Relaxed structures: Pm-3m PrCd(111) on P63/mmc Re(0001)

1 cell of PrCd(111) on 4 of Re(0001), with [1-10] along [11-20]; the film is strained by +1.1% and +1.1% in the plane and −0.7% along its normal. The learned potential PET-MAD placed the film on the substrate, for up to three pairs of terminations. DFT then relaxed up to 6 Å on each side of the interface, with the rest of the substrate held and the rest of the film rigid, and the same atoms of each slab alone.

The interface (6 Cd, 6 Pr and 24 Re atoms), relaxed in r2SCAN+rVV10:
36
Lattice="5.502 0 0 -2.751 4.7649 0 0 0 38.4" pbc="T T F"
Re 0 1.589 6.826
Re 2.751 1.589 6.826
Re -1.376 3.972 6.826
Re 1.375 3.972 6.826
Re 1.376 0.795 8.944
Re 4.127 0.795 8.944
Re 0 3.177 8.944
Re 2.751 3.177 8.944
Re 0 1.588 11.206
Re 2.751 1.588 11.206
Re -1.376 3.971 11.206
Re 1.375 3.971 11.206
Re 1.383 0.797 13.366
Re 4.121 0.797 13.361
Re 0 3.176 13.377
Re 2.752 3.169 13.366
Re -0.005 1.553 15.648
Re -1.409 3.99 15.646
Re 1.404 3.993 15.648
Re 2.748 1.59 15.729
Re -0.01 3.182 17.566
Re 1.377 0.804 17.897
Re 4.124 0.796 17.904
Re 2.743 3.17 17.897
Pr 0.017 3.167 20.204
Cd 2.76 1.583 20.36
Pr -2.747 4.763 21.013
Cd -0.009 3.184 23.186
Pr 2.737 1.598 23.729
Cd 5.495 0.006 25.076
Pr -0.007 3.182 26.18
Cd 2.741 1.594 27.354
Pr 2.744 4.764 28.377
Cd -0.004 3.173 29.749
Pr 2.75 1.586 30.667
Cd 0.001 0.002 31.519

The strained slab of Pm-3m PrCd(111) alone (6 Cd and 6 Pr atoms), relaxed in r2SCAN+rVV10:
12
Lattice="5.502 0 0 -2.751 4.7649 0 0 0 25.6" pbc="T T F"
Pr 0.02 3.165 6.981
Cd 2.777 1.573 7.87
Pr 5.487 0.011 9.047
Cd -0.026 3.196 10.16
Pr 2.732 1.605 11.23
Cd 5.491 0.015 12.323
Pr -0.011 3.191 13.426
Cd 2.737 1.602 14.6
Pr 5.491 0.008 15.624
Cd -0.008 3.182 16.995
Pr 2.746 1.595 17.914
Cd -0.003 0.011 18.765

The interface (6 Cd, 6 Pr and 24 Re atoms), relaxed in r2SCAN+rVV10:
36
Lattice="5.502 0 0 -2.751 4.7649 0 0 0 38.4" pbc="T T F"
Re 0 1.589 6.657
Re 2.751 1.589 6.657
Re -1.376 3.972 6.657
Re 1.375 3.972 6.657
Re 1.376 0.795 8.775
Re 4.127 0.795 8.775
Re 0 3.177 8.775
Re 2.751 3.177 8.775
Re 0 1.588 11.037
Re 2.751 1.588 11.037
Re -1.376 3.971 11.037
Re 1.375 3.971 11.037
Re 1.375 0.792 13.19
Re 4.127 0.794 13.196
Re -0.001 3.177 13.189
Re 2.752 3.178 13.19
Re 0.018 1.595 15.497
Re 2.738 1.595 15.499
Re -1.369 3.967 15.529
Re 1.378 3.951 15.497
Re 4.127 0.794 17.522
Re 1.376 0.809 17.645
Re 2.738 3.168 17.645
Re 0.023 3.163 17.651
Cd -1.37 3.966 19.954
Cd 1.38 2.378 20.308
Pr 4.134 0.789 20.417
Pr -1.362 3.965 22.94
Cd 4.127 0.796 23.969
Pr 1.377 2.383 25.027
Cd -1.374 3.971 26.131
Pr 4.122 0.792 27.268
Cd 1.373 2.383 28.42
Pr -1.376 3.968 29.527
Cd 4.125 0.789 30.618
Pr 1.373 2.375 31.622

The strained slab of Pm-3m PrCd(111) alone (6 Cd and 6 Pr atoms), relaxed in r2SCAN+rVV10:
12
Lattice="5.502 0 0 -2.751 4.7649 0 0 0 25.6" pbc="T T F"
Cd -1.399 3.989 6.935
Pr 4.093 0.818 7.823
Cd 1.348 2.403 8.707
Pr -1.392 3.983 10.019
Cd 4.111 0.806 11.073
Pr 1.357 2.394 12.168
Cd -1.393 3.982 13.271
Pr 4.102 0.803 14.408
Cd 1.354 2.394 15.56
Pr -1.395 3.979 16.667
Cd 4.106 0.8 17.759
Pr 1.354 2.385 18.762
